Relaxed crystal structures

MgHgS2 (P-4m2), relaxed in r2SCANh:
{"group": "P-4m2", "cell": {"a": 4.112, "c": 5.705}, "sites": [["Mg", "1a", 0, 0, 0], ["Hg", "1c", 0.5, 0.5, 0.5], ["S", "2g", 0, 0.5, 0.2335]]}

Mg18Hg17InS36 (C2), relaxed in r2SCANh:
{"group": "C2", "cell": {"a": 17.496, "b": 17.485, "c": 12.814, "beta": 117.11}, "sites": [["Mg", "4c", 0.0823, 0, 0.2481], ["Mg", "4c", 0.0831, 0.3325, 0.2496], ["Mg", "4c", 0.0833, 0.6669, 0.2499], ["Mg", "4c", 0.0831, 0.8329, 0.7511], ["Mg", "4c", 0.0836, 0.166, 0.7508], ["Mg", "4c", 0.084, 0.4997, 0.7501], ["Mg", "4c", 0.2495, 0.1657, 0.2483], ["Mg", "4c", 0.25, 0.3325, 0.7509], ["Mg", "4c", 0.2497, 0.9998, 0.7504], ["Hg", "2a", 0, 0.1665, 0], ["Hg", "2a", 0, 0.4993, 0], ["Hg", "2a", 0, 0.833, 0], ["Hg", "2b", 0, 0.0007, 0.5], ["Hg", "2b", 0, 0.331, 0.5], ["Hg", "4c", 0.165, 0.1658, 0.4996], ["Hg", "4c", 0.1657, 0.3331, 0.9978], ["Hg", "4c", 0.1667, 0.6657, 0.0018], ["Hg", "4c", 0.1667, 0.9986, 0.9997], ["Hg", "4c", 0.1676, 0.836, 0.4937], ["Hg", "4c", 0.1725, 0.4961, 0.5067], ["In", "2b", 0, 0.6662, 0.5], ["S", "4c", 0.0381, 0.4171, 0.865], ["S", "4c", 0.0379, 0.9169, 0.3656], ["S", "4c", 0.0385, 0.2494, 0.3656], ["S", "4c", 0.0393, 0.5846, 0.3726], ["S", "4c", 0.039, 0.7491, 0.8665], ["S", "4c", 0.0397, 0.0831, 0.8677], ["S", "4c", 0.1242, 0.7478, 0.6281], ["S", "4c", 0.1271, 0.4154, 0.6339], ["S", "4c", 0.1273, 0.5825, 0.135], ["S", "4c", 0.1279, 0.0829, 0.634], ["S", "4c", 0.1279, 0.916, 0.1338], ["S", "4c", 0.1285, 0.2501, 0.1336], ["S", "4c", 0.2045, 0.0837, 0.3652], ["S", "4c", 0.2052, 0.5828, 0.867], ["S", "4c", 0.2057, 0.2493, 0.8667], ["S", "4c", 0.2055, 0.4162, 0.3659], ["S", "4c", 0.2063, 0.7487, 0.3664], ["S", "4c", 0.2058, 0.9153, 0.866]]}

Mg18Hg17GeS36 (C2), relaxed in r2SCANh:
{"group": "C2", "cell": {"a": 17.451, "b": 17.447, "c": 12.829, "beta": 117}, "sites": [["Mg", "4c", 0.0834, 0, 0.2502], ["Mg", "4c", 0.0834, 0.1659, 0.7517], ["Mg", "4c", 0.0834, 0.6669, 0.2503], ["Mg", "4c", 0.0834, 0.8335, 0.7501], ["Mg", "4c", 0.0836, 0.3331, 0.2477], ["Mg", "4c", 0.084, 0.5009, 0.7515], ["Mg", "4c", 0.2492, 0.8338, 0.2497], ["Mg", "4c", 0.2499, 0.0002, 0.7501], ["Mg", "4c", 0.25, 0.1667, 0.2498], ["Hg", "2a", 0, 0.1665, 0], ["Hg", "2a", 0, 0.5004, 0], ["Hg", "2a", 0, 0.8332, 0], ["Hg", "2b", 0, 0.0001, 0.5], ["Hg", "2b", 0, 0.6669, 0.5], ["Hg", "4c", 0.1668, 0.1666, 0.4998], ["Hg", "4c", 0.1669, 0.3336, 0.9991], ["Hg", "4c", 0.1667, 0.5003, 0.4993], ["Hg", "4c", 0.1668, 0.6672, 0.0007], ["Hg", "4c", 0.1667, 0.8335, 0.5004], ["Hg", "4c", 0.1669, 0.9997, 0.0008], ["Ge", "2b", 0, 0.3328, 0.5], ["S", "4c", 0.039, 0.0826, 0.8677], ["S", "4c", 0.0394, 0.249, 0.3635], ["S", "4c", 0.0389, 0.417, 0.8668], ["S", "4c", 0.0387, 0.5835, 0.3667], ["S", "4c", 0.0389, 0.7501, 0.8667], ["S", "4c", 0.039, 0.9168, 0.367], ["S", "4c", 0.1272, 0.9166, 0.1331], ["S", "4c", 0.1276, 0.0837, 0.6332], ["S", "4c", 0.1281, 0.2499, 0.1317], ["S", "4c", 0.1278, 0.5836, 0.1335], ["S", "4c", 0.1278, 0.7501, 0.6334], ["S", "4c", 0.1289, 0.4179, 0.6348], ["S", "4c", 0.2054, 0.2503, 0.8657], ["S", "4c", 0.2054, 0.4167, 0.3663], ["S", "4c", 0.2057, 0.0834, 0.3666], ["S", "4c", 0.2059, 0.584, 0.8679], ["S", "4c", 0.2057, 0.7502, 0.3672], ["S", "4c", 0.2056, 0.9169, 0.8669]]}

Mg18Hg17AlS36 (C2), relaxed in r2SCANh:
{"group": "C2", "cell": {"a": 17.46, "b": 17.449, "c": 12.778, "beta": 117.14}, "sites": [["Mg", "4c", 0.0824, 0, 0.2477], ["Mg", "4c", 0.0823, 0.6671, 0.2544], ["Mg", "4c", 0.0817, 0.8304, 0.7474], ["Mg", "4c", 0.0834, 0.3327, 0.2494], ["Mg", "4c", 0.0831, 0.5022, 0.7468], ["Mg", "4c", 0.0836, 0.166, 0.7508], ["Mg", "4c", 0.2473, 0.6655, 0.75], ["Mg", "4c", 0.25, 0.3327, 0.7503], ["Mg", "4c", 0.2496, 0.9994, 0.7495], ["Hg", "2a", 0, 0.1672, 0], ["Hg", "2a", 0, 0.4994, 0], ["Hg", "2a", 0, 0.8326, 0], ["Hg", "2b", 0, 0.0006, 0.5], ["Hg", "2b", 0, 0.3305, 0.5], ["Hg", "4c", 0.1647, 0.1656, 0.4988], ["Hg", "4c", 0.1649, 0.3339, 0.9963], ["Hg", "4c", 0.1664, 0.6651, 0.0048], ["Hg", "4c", 0.1664, 0.8345, 0.4945], ["Hg", "4c", 0.1666, 0.9973, 0.9975], ["Hg", "4c", 0.1714, 0.4972, 0.5067], ["Al", "2b", 0, 0.6661, 0.5], ["S", "4c", 0.0362, 0.5909, 0.3829], ["S", "4c", 0.0384, 0.2495, 0.365], ["S", "4c", 0.0377, 0.4188, 0.8628], ["S", "4c", 0.0379, 0.9167, 0.3656], ["S", "4c", 0.0393, 0.7486, 0.8668], ["S", "4c", 0.0397, 0.0831, 0.8677], ["S", "4c", 0.1145, 0.741, 0.6184], ["S", "4c", 0.1267, 0.4156, 0.6337], ["S", "4c", 0.1267, 0.5826, 0.1388], ["S", "4c", 0.1279, 0.0829, 0.6339], ["S", "4c", 0.128, 0.9159, 0.1334], ["S", "4c", 0.1304, 0.2501, 0.1349], ["S", "4c", 0.2048, 0.084, 0.3645], ["S", "4c", 0.2054, 0.5827, 0.8694], ["S", "4c", 0.2049, 0.9135, 0.8628], ["S", "4c", 0.2056, 0.2494, 0.8661], ["S", "4c", 0.206, 0.4161, 0.3676], ["S", "4c", 0.2065, 0.7485, 0.3671]]}

PbMg18Hg17S36 (C2), relaxed in r2SCAN:
{"group": "C2", "cell": {"a": 17.518, "b": 17.516, "c": 12.89, "beta": 117}, "sites": [["Pb", "2a", 0, 0, 0], ["Mg", "4c", 0.0834, 0.3353, 0.7507], ["Mg", "4c", 0.0833, 0.6681, 0.7503], ["Mg", "4c", 0.0836, 0.5018, 0.2505], ["Mg", "4c", 0.0841, 0.8318, 0.2551], ["Mg", "4c", 0.0845, 0.0011, 0.7432], ["Mg", "4c", 0.0851, 0.1714, 0.2546], ["Mg", "4c", 0.2469, 0.5024, 0.7486], ["Mg", "4c", 0.2498, 0.6684, 0.2504], ["Mg", "4c", 0.2498, 0.835, 0.7488], ["Hg", "2a", 0, 0.3355, 0], ["Hg", "2a", 0, 0.6682, 0], ["Hg", "2b", 0, 0.169, 0.5], ["Hg", "2b", 0, 0.5004, 0.5], ["Hg", "2b", 0, 0.8341, 0.5], ["Hg", "4c", 0.1672, 0.0023, 0.4961], ["Hg", "4c", 0.1671, 0.1693, 0.9978], ["Hg", "4c", 0.1671, 0.3365, 0.5031], ["Hg", "4c", 0.1666, 0.5017, 0.001], ["Hg", "4c", 0.168, 0.6668, 0.5034], ["Hg", "4c", 0.1678, 0.8336, 0.0001], ["S", "4c", 0.0383, 0.0858, 0.366], ["S", "4c", 0.0385, 0.252, 0.8664], ["S", "4c", 0.039, 0.4181, 0.3664], ["S", "4c", 0.0389, 0.5848, 0.867], ["S", "4c", 0.0396, 0.7488, 0.3698], ["S", "4c", 0.0418, 0.9114, 0.8519], ["S", "4c", 0.1257, 0.5845, 0.6327], ["S", "4c", 0.1278, 0.2519, 0.6345], ["S", "4c", 0.1279, 0.4183, 0.1341], ["S", "4c", 0.1276, 0.752, 0.1336], ["S", "4c", 0.1288, 0.918, 0.628], ["S", "4c", 0.1373, 0.0921, 0.1445], ["S", "4c", 0.2052, 0.0848, 0.8653], ["S", "4c", 0.2049, 0.9187, 0.3627], ["S", "4c", 0.2057, 0.4184, 0.8677], ["S", "4c", 0.2057, 0.5851, 0.3673], ["S", "4c", 0.2056, 0.7514, 0.8653], ["S", "4c", 0.2065, 0.254, 0.3705]]}

Mg18Hg17BeS36 (C2), relaxed in r2SCAN:
{"group": "C2", "cell": {"a": 17.39, "b": 17.39, "c": 12.757, "beta": 117.04}, "sites": [["Mg", "4c", 0.0813, 0.0005, 0.2579], ["Mg", "4c", 0.0811, 0.1621, 0.7436], ["Mg", "4c", 0.0817, 0.8382, 0.744], ["Mg", "4c", 0.083, 0.5, 0.7492], ["Mg", "4c", 0.0843, 0.3332, 0.2505], ["Mg", "4c", 0.0848, 0.6674, 0.2509], ["Mg", "4c", 0.2443, 0, 0.7472], ["Mg", "4c", 0.2499, 0.3324, 0.7472], ["Mg", "4c", 0.2499, 0.6675, 0.7479], ["Hg", "2a", 0, 0.1665, 0], ["Hg", "2a", 0, 0.5014, 0], ["Hg", "2a", 0, 0.8341, 0], ["Hg", "2b", 0, 0.3328, 0.5], ["Hg", "2b", 0, 0.6668, 0.5], ["Hg", "4c", 0.1612, 0.838, 0.4966], ["Hg", "4c", 0.1633, 0.1621, 0.5046], ["Hg", "4c", 0.1649, 0.6684, 0.9957], ["Hg", "4c", 0.1663, 0.3315, 0.9955], ["Hg", "4c", 0.1664, 0.9993, 0.0064], ["Hg", "4c", 0.1668, 0.4999, 0.499], ["Be", "2b", 0, 0.9998, 0.5], ["S", "4c", 0.0325, 0.9291, 0.3853], ["S", "4c", 0.0373, 0.7532, 0.8618], ["S", "4c", 0.0383, 0.4169, 0.8659], ["S", "4c", 0.0391, 0.2492, 0.3666], ["S", "4c", 0.0389, 0.5838, 0.366], ["S", "4c", 0.0396, 0.0824, 0.8674], ["S", "4c", 0.1096, 0.0705, 0.6158], ["S", "4c", 0.1274, 0.7512, 0.633], ["S", "4c", 0.1268, 0.9166, 0.1409], ["S", "4c", 0.1282, 0.2503, 0.1325], ["S", "4c", 0.1279, 0.4167, 0.633], ["S", "4c", 0.1311, 0.5839, 0.1353], ["S", "4c", 0.2043, 0.2467, 0.8608], ["S", "4c", 0.2051, 0.0835, 0.3678], ["S", "4c", 0.2051, 0.584, 0.8643], ["S", "4c", 0.2058, 0.9166, 0.8712], ["S", "4c", 0.2067, 0.4173, 0.3656], ["S", "4c", 0.2071, 0.7499, 0.3721]]}

Mg18Hg17SnS36 (C2), relaxed in r2SCANh:
{"group": "C2", "cell": {"a": 17.484, "b": 17.444, "c": 12.902, "beta": 117.32}, "sites": [["Mg", "4c", 0.0826, 0, 0.7508], ["Mg", "4c", 0.0831, 0.6628, 0.7563], ["Mg", "4c", 0.084, 0.1667, 0.251], ["Mg", "4c", 0.0837, 0.3328, 0.7503], ["Mg", "4c", 0.0837, 0.4977, 0.2502], ["Mg", "4c", 0.0862, 0.8331, 0.2392], ["Mg", "4c", 0.2486, 0.5007, 0.75], ["Mg", "4c", 0.2494, 0.8324, 0.7473], ["Mg", "4c", 0.2497, 0.1648, 0.7512], ["Hg", "2a", 0, 0.0013, 0], ["Hg", "2a", 0, 0.3311, 0], ["Hg", "2a", 0, 0.6649, 0], ["Hg", "2b", 0, 0.1661, 0.5], ["Hg", "2b", 0, 0.4992, 0.5], ["Hg", "4c", 0.166, 0.6643, 0.4961], ["Hg", "4c", 0.1663, 0.9989, 0.4962], ["Hg", "4c", 0.1668, 0.1661, 0.0001], ["Hg", "4c", 0.1665, 0.3318, 0.5011], ["Hg", "4c", 0.1675, 0.8333, 0.9947], ["Hg", "4c", 0.1676, 0.4967, 0.0035], ["Sn", "2b", 0, 0.8205, 0.5], ["S", "4c", 0.0381, 0.9173, 0.8672], ["S", "4c", 0.039, 0.0837, 0.3668], ["S", "4c", 0.039, 0.2496, 0.8663], ["S", "4c", 0.039, 0.4159, 0.3678], ["S", "4c", 0.0394, 0.5788, 0.8706], ["S", "4c", 0.0433, 0.7433, 0.3452], ["S", "4c", 0.1265, 0.5849, 0.6323], ["S", "4c", 0.127, 0.9179, 0.6324], ["S", "4c", 0.1282, 0.0839, 0.1342], ["S", "4c", 0.1279, 0.2491, 0.6342], ["S", "4c", 0.128, 0.414, 0.1347], ["S", "4c", 0.13, 0.7483, 0.1257], ["S", "4c", 0.2051, 0.0825, 0.868], ["S", "4c", 0.2054, 0.749, 0.8634], ["S", "4c", 0.2059, 0.4166, 0.8674], ["S", "4c", 0.2065, 0.9166, 0.3648], ["S", "4c", 0.2071, 0.2493, 0.3698], ["S", "4c", 0.2069, 0.5807, 0.3655]]}

Mg18Hg17GaS36 (C2), relaxed in r2SCANh:
{"group": "C2", "cell": {"a": 17.469, "b": 17.458, "c": 12.774, "beta": 117.16}, "sites": [["Mg", "4c", 0.0825, 0, 0.2478], ["Mg", "4c", 0.0816, 0.8307, 0.7477], ["Mg", "4c", 0.0833, 0.3327, 0.2494], ["Mg", "4c", 0.0834, 0.5018, 0.7471], ["Mg", "4c", 0.0825, 0.6673, 0.2539], ["Mg", "4c", 0.0836, 0.166, 0.7507], ["Mg", "4c", 0.2477, 0.6654, 0.7502], ["Mg", "4c", 0.2499, 0.8327, 0.2496], ["Mg", "4c", 0.2497, 0.9995, 0.7496], ["Hg", "2a", 0, 0.1672, 0], ["Hg", "2a", 0, 0.4996, 0], ["Hg", "2a", 0, 0.8329, 0], ["Hg", "2b", 0, 0.0006, 0.5], ["Hg", "2b", 0, 0.3309, 0.5], ["Hg", "4c", 0.1648, 0.1658, 0.499], ["Hg", "4c", 0.165, 0.3339, 0.9963], ["Hg", "4c", 0.1664, 0.6653, 0.0045], ["Hg", "4c", 0.1665, 0.8345, 0.4951], ["Hg", "4c", 0.1666, 0.9976, 0.9975], ["Hg", "4c", 0.1711, 0.4974, 0.506], ["Ga", "2b", 0, 0.6661, 0.5], ["S", "4c", 0.0367, 0.59, 0.3816], ["S", "4c", 0.0384, 0.2496, 0.3652], ["S", "4c", 0.0377, 0.4186, 0.8631], ["S", "4c", 0.038, 0.9168, 0.3657], ["S", "4c", 0.0392, 0.7487, 0.8668], ["S", "4c", 0.0396, 0.0832, 0.8677], ["S", "4c", 0.1158, 0.742, 0.6195], ["S", "4c", 0.1269, 0.4157, 0.6336], ["S", "4c", 0.1268, 0.5826, 0.1385], ["S", "4c", 0.1279, 0.0829, 0.6339], ["S", "4c", 0.128, 0.916, 0.1333], ["S", "4c", 0.1302, 0.2501, 0.1347], ["S", "4c", 0.2048, 0.0839, 0.3647], ["S", "4c", 0.2053, 0.5827, 0.8692], ["S", "4c", 0.205, 0.9136, 0.863], ["S", "4c", 0.2056, 0.2495, 0.8661], ["S", "4c", 0.2059, 0.4161, 0.3673], ["S", "4c", 0.2064, 0.7488, 0.3671]]}

Mg18Hg17ZnS36 (C2), relaxed in r2SCANh:
{"group": "C2", "cell": {"a": 17.433, "b": 17.365, "c": 12.776, "beta": 116.98}, "sites": [["Mg", "4c", 0.0823, 0, 0.2537], ["Mg", "4c", 0.0825, 0.1645, 0.7471], ["Mg", "4c", 0.0831, 0.4999, 0.7495], ["Mg", "4c", 0.0825, 0.8356, 0.7472], ["Mg", "4c", 0.0838, 0.3332, 0.2502], ["Mg", "4c", 0.084, 0.6669, 0.2504], ["Mg", "4c", 0.2474, 0, 0.7489], ["Mg", "4c", 0.25, 0.167, 0.251], ["Mg", "4c", 0.2499, 0.3329, 0.7487], ["Hg", "2a", 0, 0.1656, 0], ["Hg", "2a", 0, 0.4998, 0], ["Hg", "2a", 0, 0.8327, 0], ["Hg", "2b", 0, 0.3321, 0.5], ["Hg", "2b", 0, 0.6659, 0.5], ["Hg", "4c", 0.1639, 0.8347, 0.4982], ["Hg", "4c", 0.1654, 0.1638, 0.5023], ["Hg", "4c", 0.1663, 0.3316, 0.9978], ["Hg", "4c", 0.1659, 0.6666, 0.9977], ["Hg", "4c", 0.1668, 0.499, 0.4995], ["Hg", "4c", 0.1665, 0.9988, 0.0029], ["Zn", "2b", 0, 0.9996, 0.5], ["S", "4c", 0.036, 0.9225, 0.3764], ["S", "4c", 0.0393, 0.2492, 0.3668], ["S", "4c", 0.0389, 0.4164, 0.8665], ["S", "4c", 0.0393, 0.5831, 0.3667], ["S", "4c", 0.0385, 0.7511, 0.8646], ["S", "4c", 0.0396, 0.0825, 0.8673], ["S", "4c", 0.1185, 0.0766, 0.6244], ["S", "4c", 0.1274, 0.4162, 0.6329], ["S", "4c", 0.1273, 0.7501, 0.633], ["S", "4c", 0.1269, 0.9162, 0.1367], ["S", "4c", 0.1275, 0.2497, 0.1327], ["S", "4c", 0.129, 0.5833, 0.1339], ["S", "4c", 0.2054, 0.2481, 0.8642], ["S", "4c", 0.2057, 0.0829, 0.3674], ["S", "4c", 0.2065, 0.4165, 0.3663], ["S", "4c", 0.2057, 0.5831, 0.8657], ["S", "4c", 0.2062, 0.9162, 0.8692], ["S", "4c", 0.2065, 0.7497, 0.3694]]}

Mg18Hg17MnS36 (C2), relaxed in r2SCANh:
{"group": "C2", "cell": {"a": 17.568, "b": 17.535, "c": 12.669, "beta": 117.59}, "sites": [["Mg", "4c", 0.0823, 0, 0.7481], ["Mg", "4c", 0.0827, 0.1647, 0.2522], ["Mg", "4c", 0.0833, 0.4985, 0.2498], ["Mg", "4c", 0.0833, 0.6652, 0.7499], ["Mg", "4c", 0.0835, 0.3306, 0.7486], ["Mg", "4c", 0.0838, 0.8321, 0.2504], ["Mg", "4c", 0.2487, 0.1656, 0.7494], ["Mg", "4c", 0.25, 0.332, 0.2505], ["Mg", "4c", 0.2499, 0.4984, 0.7493], ["Hg", "2a", 0, 0.3296, 0], ["Hg", "2a", 0, 0.6638, 0], ["Hg", "2a", 0, 0.9969, 0], ["Hg", "2b", 0, 0.4966, 0.5], ["Hg", "2b", 0, 0.8302, 0.5], ["Hg", "4c", 0.1659, 0.3294, 0.5003], ["Hg", "4c", 0.1659, 0.8307, 0.9984], ["Hg", "4c", 0.1655, 0.998, 0.4997], ["Hg", "4c", 0.1666, 0.1632, 0.0014], ["Hg", "4c", 0.1667, 0.4962, 0.9993], ["Hg", "4c", 0.1667, 0.6634, 0.4996], ["Mn", "2b", 0, 0.1647, 0.5], ["S", "4c", 0.0378, 0.0851, 0.3729], ["S", "4c", 0.0393, 0.2477, 0.8657], ["S", "4c", 0.0387, 0.4145, 0.3655], ["S", "4c", 0.0392, 0.5814, 0.866], ["S", "4c", 0.0392, 0.7482, 0.3657], ["S", "4c", 0.0386, 0.9156, 0.8644], ["S", "4c", 0.1224, 0.2445, 0.6281], ["S", "4c", 0.1273, 0.0813, 0.1358], ["S", "4c", 0.1274, 0.4146, 0.1339], ["S", "4c", 0.1275, 0.5814, 0.6339], ["S", "4c", 0.1274, 0.915, 0.6343], ["S", "4c", 0.1282, 0.7484, 0.1343], ["S", "4c", 0.2059, 0.0814, 0.8668], ["S", "4c", 0.2057, 0.2478, 0.366], ["S", "4c", 0.2058, 0.414, 0.8648], ["S", "4c", 0.2058, 0.5816, 0.3652], ["S", "4c", 0.2058, 0.7482, 0.8654], ["S", "4c", 0.2063, 0.9149, 0.3676]]}
